Relaxed structures: P3121 BaZnO2(10-10) on Fm-3m Rb2PtCl6(111)

2 cells of BaZnO2(10-10) on 2 of Rb2PtCl6(111), with [0001] along [10-1]; the film is strained by +3.8% and +2.7% in the plane and −3.1% along its normal. The learned potential PET-MAD placed the film on the substrate, for up to three pairs of terminations. DFT then relaxed up to 6 Å on each side of the interface, with the rest of the substrate held and the rest of the film rigid, and the same atoms of each slab alone.

The interface (24 Ba, 48 Cl, 48 O, 8 Pt, 16 Rb and 24 Zn atoms), relaxed in r2SCAN+rVV10:
168
Lattice="6.9548 0 0 0 12.0461 0 0 0 56" pbc="T T F"
Cl 1.659 0.958 7.582
Cl 5.301 0.957 7.583
Cl 3.479 4.114 7.58
Cl 1.824 6.98 7.583
Cl 5.136 6.981 7.582
Cl 0.002 10.137 7.58
Rb 0.005 4.013 7.685
Rb 3.483 10.036 7.685
Pt 0.004 0.002 8.923
Pt 3.481 6.025 8.923
Cl 0.001 1.897 10.294
Cl 1.839 5.074 10.291
Cl 5.122 5.077 10.293
Cl 3.479 7.92 10.294
Cl 1.644 11.101 10.293
Cl 5.316 11.097 10.291
Rb 3.481 2.01 10.391
Rb 0.003 8.033 10.391
Rb 0 0 13.234
Rb 3.477 6.023 13.234
Cl 3.477 0.103 13.306
Cl 1.828 2.96 13.306
Cl 5.127 2.96 13.306
Cl 0 6.126 13.306
Cl 1.65 8.983 13.306
Cl 5.305 8.983 13.306
Pt 3.477 2.008 14.653
Pt 0 8.031 14.653
Cl 1.828 1.055 16
Cl 5.127 1.055 16
Cl 3.477 3.913 16
Cl 1.65 7.078 16
Cl 5.305 7.078 16
Cl 0 9.935 16
Rb 0 4.015 16.073
Rb 3.477 10.038 16.073
Rb 3.477 2.008 18.912
Rb 0 8.031 18.912
Cl 0 2.111 18.985
Cl 1.65 4.968 18.985
Cl 5.305 4.968 18.985
Cl 3.477 8.134 18.985
Cl 1.828 10.991 18.985
Cl 5.127 10.991 18.985
Pt 0 4.015 20.332
Pt 3.477 10.038 20.332
Cl 1.65 3.063 21.679
Cl 5.305 3.063 21.679
Cl 0 5.92 21.679
Cl 1.828 9.086 21.679
Cl 5.127 9.086 21.679
Cl 3.477 11.943 21.679
Rb 0 0 21.751
Rb 3.477 6.023 21.751
Cl 5.118 6.974 24.545
Rb 0.007 3.989 24.552
Rb 3.484 10.062 24.565
Cl 5.258 0.897 24.662
Cl 0.067 10.148 24.742
Cl 1.594 1.013 24.824
Cl 3.512 4.07 24.815
Cl 1.858 6.91 24.818
Pt 3.632 6.051 26.075
Pt 6.847 12.04 26.103
Cl 5.487 5.25 27.237
Cl 3.764 8.005 27.344
Cl 5.185 10.994 27.336
Cl 6.593 1.899 27.497
Rb 0.411 8.094 27.496
Rb 3.039 2.008 27.61
Cl 1.508 11.149 27.597
Cl 2.084 5.159 27.661
Zn 4.808 7.868 29.59
Zn 5.287 1.861 29.679
O 4.435 3.519 29.768
O 4.148 9.61 29.796
O 3.855 0.571 30.104
Zn 3.083 4.789 30.25
O 6.618 7.857 30.314
Zn 2.948 11.001 30.294
Ba 6.296 11.003 30.346
Ba 6.347 5.181 30.442
O 3.962 6.428 30.513
O 6.585 1.409 30.947
O 1.723 4.108 31.395
O 1.672 10.204 31.445
Zn 0.353 8.626 31.965
Zn 0.435 2.677 32.075
Ba 3.771 2.24 32.175
Ba 3.654 8.36 32.229
O 5.927 3.961 32.742
O 5.871 9.864 32.749
O 1.251 7.824 33.491
O 1.294 1.865 33.597
Ba 1.474 11.213 33.829
Ba 1.54 5.14 33.85
Zn 5.004 4.934 34.127
Zn 5 10.931 34.116
O 4.104 0.59 34.291
O 4.09 6.63 34.328
O 3.55 3.638 34.916
O 3.55 9.661 34.916
Zn 2.666 1.921 35.009
Zn 2.666 7.944 35.009
Ba 6.14 2.148 35.302
Ba 6.14 8.171 35.302
O 6.44 4.804 35.549
O 6.44 10.827 35.549
O 1.787 0.965 36.43
O 1.787 6.988 36.43
Ba 3.809 5.289 37.033
Zn 0.348 5.684 37.03
Ba 3.809 11.312 37.033
Zn 0.348 11.707 37.03
O 5.858 0.955 37.633
O 5.858 6.978 37.633
O 1.241 4.81 38.496
O 1.241 10.833 38.496
Ba 1.535 2.156 38.755
Ba 1.535 8.179 38.755
Zn 4.99 1.915 39.062
Zn 4.99 7.938 39.062
O 4.076 3.625 39.15
O 4.076 9.648 39.15
O 3.55 0.626 39.837
O 3.55 6.649 39.837
Zn 2.666 4.933 39.929
Zn 2.666 10.956 39.929
Ba 6.14 5.159 40.222
Ba 6.14 11.182 40.222
O 6.44 1.792 40.47
O 6.44 7.815 40.47
O 1.787 3.977 41.35
O 1.787 10 41.35
Zn 0.348 2.673 41.95
Zn 0.348 8.696 41.95
Ba 3.809 2.277 41.953
Ba 3.809 8.301 41.953
O 5.858 3.967 42.553
O 5.858 9.99 42.553
O 1.245 1.778 43.398
O 1.245 7.801 43.398
Ba 1.519 5.154 43.697
Ba 1.519 11.177 43.697
Zn 4.988 4.916 43.985
Zn 4.988 10.939 43.985
O 4.063 0.607 44.119
O 4.063 6.63 44.119
O 3.563 3.648 44.729
O 3.563 9.671 44.729
Zn 2.649 1.958 44.84
Zn 2.649 7.981 44.84
Ba 6.115 2.104 45.109
Ba 6.115 8.128 45.109
O 6.402 4.783 45.384
O 6.402 10.806 45.384
O 1.835 1.05 46.313
O 1.835 7.073 46.313
Ba 3.782 5.392 46.838
Ba 3.782 11.415 46.838
Zn 0.311 5.604 46.928
Zn 0.311 11.627 46.928
O 5.994 0.981 47.47
O 5.994 7.004 47.47
O 1.534 4.505 47.872
O 1.534 10.528 47.872
Ba 1.034 2.217 48.397
Ba 1.034 8.24 48.397

The strained slab of P3121 BaZnO2(10-10) alone (24 Ba, 48 O and 24 Zn atoms), relaxed in r2SCAN+rVV10:
96
Lattice="6.9548 0 0 0 12.0461 0 0 0 32" pbc="T T F"
Zn 5.044 1.96 6.623
O 4.403 3.679 6.62
Zn 5.042 7.983 6.622
O 4.402 9.702 6.62
O 3.984 0.511 7.286
Zn 3.109 4.887 7.301
Ba 6.395 5.138 7.349
O 3.984 6.534 7.286
Zn 3.108 10.911 7.302
Ba 6.395 11.16 7.348
O 6.682 1.668 7.536
O 6.681 7.693 7.536
O 1.769 4.181 8.425
O 1.768 10.204 8.425
Zn 0.409 2.671 8.992
Zn 0.409 8.694 8.992
Ba 3.709 2.299 9.182
Ba 3.709 8.322 9.182
O 5.911 3.949 9.691
O 5.911 9.972 9.691
O 1.288 1.866 10.52
O 1.288 7.888 10.52
Ba 1.524 5.183 10.832
Ba 1.524 11.207 10.831
Zn 5.017 4.946 11.09
Zn 5.017 10.969 11.09
O 4.111 0.629 11.27
O 4.111 6.652 11.27
O 3.562 3.664 11.891
O 3.562 9.687 11.891
Zn 2.677 1.947 11.984
Zn 2.677 7.97 11.984
Ba 6.152 2.174 12.277
Ba 6.152 8.197 12.277
O 6.451 4.83 12.524
O 6.451 10.853 12.524
O 1.799 0.991 13.405
O 1.799 7.014 13.405
Ba 3.821 5.315 14.008
Zn 0.359 5.711 14.005
Ba 3.821 11.338 14.008
Zn 0.359 11.734 14.005
O 5.87 0.982 14.607
O 5.87 7.005 14.607
O 1.253 4.836 15.471
O 1.253 10.859 15.471
Ba 1.547 2.182 15.73
Ba 1.547 8.205 15.73
Zn 5.002 1.942 16.037
Zn 5.002 7.965 16.037
O 4.088 3.651 16.125
O 4.088 9.674 16.125
O 3.562 0.653 16.811
O 3.562 6.676 16.811
Zn 2.677 4.959 16.904
Zn 2.677 10.982 16.904
Ba 6.152 5.186 17.197
Ba 6.152 11.209 17.197
O 6.451 1.818 17.445
O 6.451 7.841 17.445
O 1.799 4.003 18.325
O 1.799 10.026 18.325
Ba 3.821 2.304 18.928
Zn 0.359 2.699 18.925
Ba 3.821 8.327 18.928
Zn 0.359 8.722 18.925
O 5.87 3.993 19.528
O 5.87 10.016 19.528
O 1.257 1.805 20.373
O 1.257 7.828 20.373
Ba 1.531 5.18 20.672
Ba 1.531 11.203 20.672
Zn 5 4.942 20.96
Zn 5 10.966 20.96
O 4.074 0.633 21.094
O 4.074 6.656 21.094
O 3.575 3.675 21.704
O 3.575 9.698 21.704
Zn 2.661 1.984 21.814
Zn 2.661 8.008 21.814
Ba 6.127 2.131 22.084
Ba 6.127 8.154 22.084
O 6.414 4.809 22.359
O 6.414 10.832 22.359
O 1.847 1.076 23.288
O 1.847 7.099 23.288
Ba 3.794 5.418 23.813
Ba 3.794 11.442 23.813
Zn 0.323 5.631 23.902
Zn 0.323 11.654 23.902
O 6.006 1.007 24.445
O 6.006 7.03 24.445
O 1.545 4.532 24.847
O 1.545 10.555 24.847
Ba 1.046 2.244 25.372
Ba 1.046 8.267 25.372

The interface (24 Ba, 48 Cl, 48 O, 8 Pt, 16 Rb and 24 Zn atoms), relaxed in r2SCAN+rVV10:
168
Lattice="6.9548 0 0 0 12.0461 0 0 0 53.76" pbc="T T F"
Cl 1.659 0.958 6.557
Cl 5.301 0.957 6.557
Cl 3.479 4.114 6.554
Cl 1.824 6.98 6.557
Cl 5.136 6.981 6.557
Cl 0.002 10.137 6.554
Rb 0.005 4.013 6.659
Rb 3.483 10.036 6.659
Pt 0.004 0.002 7.897
Pt 3.481 6.025 7.897
Cl 0.001 1.897 9.268
Cl 1.839 5.074 9.265
Cl 5.122 5.077 9.267
Cl 3.479 7.92 9.268
Cl 1.644 11.101 9.267
Cl 5.316 11.097 9.265
Rb 3.481 2.01 9.365
Rb 0.003 8.033 9.365
Rb 0 0 12.208
Rb 3.477 6.023 12.208
Cl 3.477 0.103 12.28
Cl 1.828 2.96 12.28
Cl 5.127 2.96 12.28
Cl 0 6.126 12.28
Cl 1.65 8.983 12.28
Cl 5.305 8.983 12.28
Pt 3.477 2.008 13.627
Pt 0 8.031 13.627
Cl 1.828 1.055 14.974
Cl 5.127 1.055 14.974
Cl 3.477 3.913 14.974
Rb 0 4.015 15.047
Cl 1.65 7.078 14.974
Cl 5.305 7.078 14.974
Cl 0 9.935 14.974
Rb 3.477 10.038 15.047
Rb 3.477 2.008 17.886
Rb 0 8.031 17.886
Cl 0 2.111 17.959
Cl 1.65 4.968 17.959
Cl 5.305 4.968 17.959
Cl 3.477 8.134 17.959
Cl 1.828 10.991 17.959
Cl 5.127 10.991 17.959
Pt 0 4.015 19.306
Pt 3.477 10.038 19.306
Rb 0 0 20.726
Cl 1.65 3.063 20.653
Cl 5.305 3.063 20.653
Cl 0 5.92 20.653
Rb 3.477 6.023 20.726
Cl 1.828 9.086 20.653
Cl 5.127 9.086 20.653
Cl 3.477 11.943 20.653
Rb 3.491 10.058 23.496
Rb 6.895 4.029 23.563
Cl 3.508 4.157 23.608
Cl 1.937 7.041 23.613
Cl 1.389 1.101 23.701
Cl 5.217 6.987 23.723
Cl 6.817 10.204 23.709
Cl 5.11 1 24.222
Pt 3.507 6.031 24.997
Pt 0.008 0.044 25.24
Cl 1.948 11.144 26.13
Cl 1.754 5.042 26.18
Rb 0.112 8.061 26.315
Cl 5.09 5.016 26.436
Cl 3.499 7.86 26.463
Cl 0.26 1.803 26.783
Rb 3.463 2.155 26.776
Cl 5.579 11.035 26.878
O 1.104 3.344 28.615
O 1.014 8.949 28.719
Ba 2.855 5.136 29.088
Ba 2.822 10.596 29.062
Zn 6.497 4.152 29.249
Zn 6.546 10.114 29.158
O 4.778 3.512 29.674
O 4.91 9.395 29.819
O 0.375 11.328 30.474
O 0.32 5.338 30.579
Ba 0.767 1.83 30.749
Zn 4.109 2.246 31.025
Ba 0.642 7.904 30.952
O 3.178 0.529 31.083
Zn 4.122 8.234 31.137
O 3.191 6.537 31.285
O 2.686 3.483 31.92
O 2.675 9.531 31.878
Zn 1.745 5.138 32.018
Zn 1.767 11.206 31.951
Ba 5.217 11.064 32.173
Ba 5.21 4.946 32.277
O 5.573 2.256 32.422
O 5.5 8.391 32.581
O 0.912 0.151 33.351
O 0.878 6.141 33.398
Zn 6.409 1.434 33.983
Ba 2.916 1.829 33.986
Zn 6.409 7.457 33.983
Ba 2.916 7.853 33.986
O 4.965 0.14 34.586
O 4.965 6.163 34.586
O 0.347 2.309 35.449
O 0.347 8.332 35.449
Ba 0.642 4.963 35.709
Ba 0.642 10.986 35.709
Zn 4.097 5.203 36.015
Zn 4.097 11.226 36.015
O 3.183 3.494 36.103
O 3.183 9.517 36.103
O 2.657 0.469 36.79
O 2.657 6.492 36.79
Zn 1.772 2.186 36.882
Zn 1.772 8.209 36.882
Ba 5.246 1.959 37.175
Ba 5.246 7.982 37.175
O 5.546 5.326 37.423
O 5.546 11.35 37.423
O 0.893 3.142 38.303
O 0.893 9.165 38.303
Zn 6.409 4.446 38.903
Ba 2.916 4.841 38.906
Zn 6.409 10.469 38.903
Ba 2.916 10.864 38.906
O 4.965 3.152 39.506
O 4.965 9.175 39.506
O 0.347 5.32 40.369
O 0.347 11.343 40.369
Ba 0.642 1.951 40.629
Ba 0.642 7.974 40.629
Zn 4.097 2.192 40.935
Zn 4.097 8.215 40.935
O 3.183 0.482 41.023
O 3.183 6.505 41.023
O 2.657 3.481 41.71
O 2.657 9.504 41.71
Zn 1.772 5.198 41.802
Zn 1.772 11.221 41.802
Ba 5.246 4.971 42.096
Ba 5.246 10.994 42.096
O 5.546 2.315 42.343
O 5.546 8.338 42.343
O 0.873 0.208 43.203
O 0.873 6.231 43.203
Ba 3.047 1.708 43.7
Ba 3.047 7.731 43.7
Zn 6.344 1.391 43.859
Zn 6.344 7.414 43.859
O 4.933 0.049 44.398
O 4.933 6.072 44.398
O 6.884 2.288 45.543
O 6.884 8.311 45.543
Ba 0.441 5.004 45.658
Ba 0.441 11.027 45.658
O 2.934 3.435 45.806
O 2.934 9.458 45.806
Zn 3.957 5.077 45.985
Zn 3.957 11.1 45.985
Zn 1.647 2.083 46.256
Zn 1.647 8.106 46.256
O 2.59 0.498 46.367
O 2.59 6.521 46.367
Ba 4.878 1.744 47.132
Ba 4.878 7.766 47.132
O 5.427 5.308 47.181
O 5.427 11.331 47.181

The strained slab of P3121 BaZnO2(10-10) alone (24 Ba, 48 O and 24 Zn atoms), relaxed in r2SCAN+rVV10:
96
Lattice="6.9548 0 0 0 12.0461 0 0 0 32" pbc="T T F"
O 1.059 3.09 6.737
O 1.059 9.112 6.737
Ba 2.749 4.784 7.103
Ba 2.749 10.806 7.104
Zn 6.515 3.98 7.347
Zn 6.516 10.003 7.347
O 4.782 3.48 7.823
O 4.782 9.502 7.823
O 0.361 5.259 8.612
O 0.361 11.283 8.611
Ba 0.77 1.785 8.936
Ba 0.769 7.807 8.936
Zn 4.125 2.19 9.137
Zn 4.124 8.213 9.137
O 3.189 0.479 9.228
O 3.189 6.501 9.227
O 2.697 3.454 9.985
O 2.696 9.477 9.984
Zn 1.765 5.107 10.071
Zn 1.765 11.13 10.071
Ba 5.206 4.968 10.281
Ba 5.206 10.991 10.281
O 5.567 2.254 10.535
O 5.566 8.277 10.536
O 0.923 0.107 11.45
O 0.923 6.13 11.45
Zn 6.426 1.404 12.05
Zn 6.426 7.427 12.05
Ba 2.932 1.799 12.053
Ba 2.932 7.822 12.053
O 4.982 0.11 12.653
O 4.982 6.133 12.653
O 0.364 2.279 13.516
O 0.364 8.302 13.516
Ba 0.658 4.933 13.775
Ba 0.658 10.956 13.775
Zn 4.113 5.173 14.082
Zn 4.113 11.196 14.082
O 3.199 3.464 14.17
O 3.199 9.487 14.17
O 2.673 0.439 14.857
Zn 1.788 2.156 14.949
O 2.673 6.462 14.857
Zn 1.788 8.179 14.949
Ba 5.263 1.929 15.242
Ba 5.263 7.952 15.242
O 5.563 5.296 15.49
O 5.563 11.319 15.49
O 0.91 3.112 16.37
O 0.91 9.135 16.37
Zn 6.426 4.416 16.97
Ba 2.932 4.811 16.973
Zn 6.426 10.439 16.97
Ba 2.932 10.834 16.973
O 4.982 3.122 17.573
O 4.982 9.145 17.573
O 0.364 5.29 18.436
O 0.364 11.313 18.436
Ba 0.658 1.921 18.696
Ba 0.658 7.944 18.696
Zn 4.113 2.162 19.002
Zn 4.113 8.185 19.002
O 3.199 0.452 19.09
O 3.199 6.475 19.09
O 2.673 3.451 19.777
O 2.673 9.474 19.777
Zn 1.788 5.168 19.869
Zn 1.788 11.191 19.869
Ba 5.263 4.941 20.163
Ba 5.263 10.964 20.163
O 5.563 2.285 20.41
O 5.563 8.308 20.41
O 0.889 0.178 21.27
O 0.889 6.201 21.27
Ba 3.063 1.679 21.767
Ba 3.063 7.702 21.767
Zn 6.36 1.361 21.926
Zn 6.36 7.384 21.926
O 4.949 0.019 22.465
O 4.949 6.043 22.465
O 6.9 2.257 23.61
O 6.9 8.281 23.61
Ba 0.458 4.974 23.725
Ba 0.458 10.997 23.725
O 2.95 3.405 23.873
O 2.95 9.428 23.873
Zn 3.974 5.047 24.052
Zn 3.974 11.07 24.052
Zn 1.663 2.053 24.323
Zn 1.663 8.076 24.323
O 2.606 0.468 24.434
O 2.606 6.491 24.434
Ba 4.895 1.714 25.199
O 5.444 5.278 25.248
Ba 4.895 7.737 25.199
O 5.444 11.301 25.248

The interface (24 Ba, 48 Cl, 48 O, 8 Pt, 16 Rb and 24 Zn atoms), relaxed in r2SCAN+rVV10:
168
Lattice="6.9548 0 0 0 12.0461 0 0 0 56" pbc="T T F"
Cl 1.659 0.958 7.406
Cl 5.301 0.957 7.406
Cl 3.479 4.114 7.403
Cl 1.824 6.98 7.406
Cl 5.136 6.981 7.406
Cl 0.002 10.137 7.403
Rb 0.005 4.013 7.508
Rb 3.483 10.036 7.508
Pt 0.004 0.002 8.746
Pt 3.481 6.025 8.746
Cl 0.001 1.897 10.117
Cl 1.839 5.074 10.114
Cl 5.122 5.077 10.116
Cl 3.479 7.92 10.117
Cl 1.644 11.101 10.116
Cl 5.316 11.097 10.114
Rb 3.481 2.01 10.214
Rb 0.003 8.033 10.214
Rb 0 0 13.057
Cl 3.477 0.103 13.13
Cl 1.828 2.96 13.13
Cl 5.127 2.96 13.13
Rb 3.477 6.023 13.057
Cl 0 6.126 13.13
Cl 1.65 8.983 13.13
Cl 5.305 8.983 13.13
Pt 3.477 2.008 14.476
Pt 0 8.031 14.476
Cl 1.828 1.055 15.823
Cl 5.127 1.055 15.823
Cl 3.477 3.913 15.823
Cl 1.65 7.078 15.823
Cl 5.305 7.078 15.823
Cl 0 9.935 15.823
Rb 0 4.015 15.896
Rb 3.477 10.038 15.896
Rb 3.477 2.008 18.735
Rb 0 8.031 18.735
Cl 0 2.111 18.808
Cl 1.65 4.968 18.808
Cl 5.305 4.968 18.808
Cl 3.477 8.134 18.808
Cl 1.828 10.991 18.808
Cl 5.127 10.991 18.808
Pt 0 4.015 20.155
Pt 3.477 10.038 20.155
Cl 1.65 3.063 21.502
Cl 5.305 3.063 21.502
Cl 0 5.92 21.502
Cl 1.828 9.086 21.502
Cl 5.127 9.086 21.502
Cl 3.477 11.943 21.502
Rb 0 0 21.575
Rb 3.477 6.023 21.575
Rb 0.013 4.008 24.347
Cl 3.438 4.186 24.393
Rb 3.457 10.068 24.386
Cl 0.029 10.167 24.478
Cl 1.693 0.968 24.629
Cl 5.366 0.994 24.562
Cl 1.757 7.05 24.645
Cl 5.046 7.091 24.565
Pt 3.439 6.027 25.885
Pt 0.021 12.021 25.917
Cl 5.213 4.981 27.038
Cl 5.269 10.966 27.128
Rb 3.502 2.147 27.192
Cl 1.78 4.967 27.194
Rb 6.819 7.931 27.281
Cl 1.621 10.954 27.274
Cl 0.017 1.833 27.364
Cl 3.407 7.782 27.49
Ba 3.72 5.322 29.818
Ba 3.654 11.508 29.815
O 3.193 2.884 29.977
O 3.224 9.19 30.375
O 5.781 6.757 30.662
O 5.665 0.699 30.82
Ba 0.855 2.259 31.203
Zn 4.471 8.073 31.226
Zn 4.352 2.082 31.264
Ba 1.004 8.257 31.386
O 2.84 0.681 31.93
O 2.961 6.592 31.894
O 5.185 3.021 32.745
O 5.278 8.843 32.825
Ba 5.563 5.626 33.073
Ba 5.532 11.551 33.079
Zn 2.087 5.675 33.334
Zn 2.02 11.748 33.34
O 1.14 3.997 33.373
O 1.148 10.033 33.459
O 0.563 1.026 34.065
Zn 6.638 2.765 34.13
O 0.685 7.057 34.059
Zn 6.699 8.757 34.212
Ba 3.162 2.516 34.456
Ba 3.195 8.533 34.486
O 3.47 5.881 34.778
O 3.449 11.903 34.778
O 5.804 3.681 35.619
O 5.804 9.704 35.619
Zn 4.365 4.985 36.219
Ba 0.871 5.38 36.223
Zn 4.365 11.008 36.219
Ba 0.871 11.403 36.223
O 2.921 3.691 36.822
O 2.921 9.714 36.822
O 5.258 5.86 37.686
O 5.258 11.883 37.686
Ba 5.553 2.49 37.945
Ba 5.553 8.514 37.945
O 1.138 1.022 38.34
Zn 2.052 2.731 38.252
O 1.138 7.045 38.34
Zn 2.052 8.754 38.252
O 0.612 4.02 39.026
O 0.612 10.043 39.026
Zn 6.683 5.737 39.119
Zn 6.683 11.76 39.119
Ba 3.202 5.51 39.412
Ba 3.202 11.533 39.412
O 3.502 2.854 39.659
O 3.502 8.877 39.659
O 5.804 0.67 40.539
O 5.804 6.693 40.539
Zn 4.365 1.974 41.139
Ba 0.871 2.369 41.143
Zn 4.365 7.997 41.139
Ba 0.871 8.392 41.143
O 2.921 0.68 41.742
O 2.921 6.703 41.742
O 5.258 2.848 42.606
O 5.258 8.871 42.606
Ba 5.553 5.502 42.865
Ba 5.553 11.525 42.865
Zn 2.052 5.743 43.172
Zn 2.052 11.766 43.172
O 1.138 4.033 43.26
O 1.138 10.056 43.26
O 0.612 1.008 43.946
O 0.612 7.032 43.946
Zn 6.673 2.729 44.077
Zn 6.673 8.752 44.077
Ba 3.229 2.496 44.325
Ba 3.229 8.519 44.325
O 3.445 5.794 44.621
O 3.445 11.817 44.621
O 5.742 3.714 45.461
O 5.742 9.737 45.461
Ba 1.042 5.37 45.998
Ba 1.042 11.393 45.998
Zn 4.325 5 46.157
Zn 4.325 11.023 46.157
O 2.943 3.475 46.728
O 2.943 9.498 46.728
O 4.945 5.997 47.638
O 4.945 12.02 47.638
Ba 5.263 2.532 47.828
Zn 1.595 2.769 47.839
Ba 5.263 8.555 47.828
Zn 1.595 8.792 47.839
O 0.71 1.135 47.876
O 0.71 7.158 47.876
O 0.312 3.994 48.507
Zn 6.6 5.702 48.514
O 0.312 10.018 48.507
Zn 6.6 11.725 48.514

The strained slab of P3121 BaZnO2(10-10) alone (24 Ba, 48 O and 24 Zn atoms), relaxed in r2SCAN+rVV10:
96
Lattice="6.9548 0 0 0 12.0461 0 0 0 32" pbc="T T F"
Ba 3.658 5.437 6.646
Ba 3.658 11.468 6.643
O 3.163 3.117 7.103
O 3.164 9.15 7.11
O 5.663 6.673 7.549
O 5.665 0.65 7.551
Zn 4.39 2.061 8.101
Zn 4.39 8.085 8.099
Ba 0.909 2.248 8.209
Ba 0.911 8.275 8.209
O 2.865 0.567 8.715
O 2.861 6.589 8.712
O 5.243 2.872 9.649
O 5.245 8.888 9.651
Ba 5.547 5.551 9.916
Ba 5.544 11.57 9.916
Zn 2.054 5.678 10.188
Zn 2.053 11.701 10.188
O 1.138 3.986 10.293
O 1.138 10.008 10.294
O 0.628 1.011 10.906
O 0.632 7.035 10.909
Zn 6.662 2.725 11.053
Zn 6.664 8.747 11.055
Ba 3.185 2.506 11.336
Ba 3.185 8.527 11.337
O 3.469 5.869 11.614
O 3.468 11.893 11.616
O 5.796 3.679 12.477
O 5.796 9.703 12.477
Zn 4.357 4.983 13.077
Ba 0.863 5.379 13.081
Zn 4.357 11.006 13.077
Ba 0.863 11.402 13.081
O 2.913 3.689 13.68
O 2.913 9.712 13.68
O 5.25 5.858 14.543
O 5.25 11.881 14.543
Ba 5.545 2.489 14.803
Ba 5.545 8.512 14.803
Zn 2.045 2.729 15.109
Zn 2.045 8.752 15.109
O 1.13 1.02 15.197
O 1.13 7.043 15.197
O 0.604 4.018 15.884
O 0.604 10.041 15.884
Zn 6.675 5.735 15.976
Zn 6.675 11.758 15.976
Ba 3.194 5.508 16.27
Ba 3.194 11.531 16.27
O 3.494 2.853 16.517
O 3.494 8.876 16.517
O 5.796 0.668 17.397
O 5.796 6.691 17.397
Zn 4.357 1.972 17.997
Ba 0.863 2.367 18.001
Zn 4.357 7.995 17.997
Ba 0.863 8.39 18.001
O 2.913 0.678 18.6
O 2.913 6.701 18.6
O 5.25 2.846 19.463
O 5.25 8.87 19.463
Ba 5.545 5.5 19.723
Ba 5.545 11.523 19.723
Zn 2.045 5.741 20.029
Zn 2.045 11.764 20.029
O 1.13 4.031 20.117
O 1.13 10.054 20.117
O 0.604 1.007 20.804
O 0.604 7.03 20.804
Zn 6.665 2.727 20.935
Zn 6.665 8.751 20.935
Ba 3.222 2.494 21.183
Ba 3.222 8.517 21.183
O 3.438 5.792 21.478
O 3.438 11.815 21.478
O 5.735 3.712 22.319
O 5.735 9.735 22.319
Ba 1.034 5.368 22.856
Ba 1.034 11.391 22.856
Zn 4.318 4.998 23.015
Zn 4.318 11.021 23.015
O 2.935 3.473 23.586
O 2.935 9.496 23.586
O 4.937 5.995 24.496
O 4.937 12.018 24.496
O 0.702 1.133 24.734
Ba 5.255 2.53 24.685
Zn 1.587 2.767 24.696
O 0.702 7.156 24.734
Ba 5.255 8.553 24.685
Zn 1.587 8.79 24.696
O 0.305 3.992 25.364
Zn 6.592 5.7 25.372
O 0.305 10.016 25.364
Zn 6.592 11.723 25.372
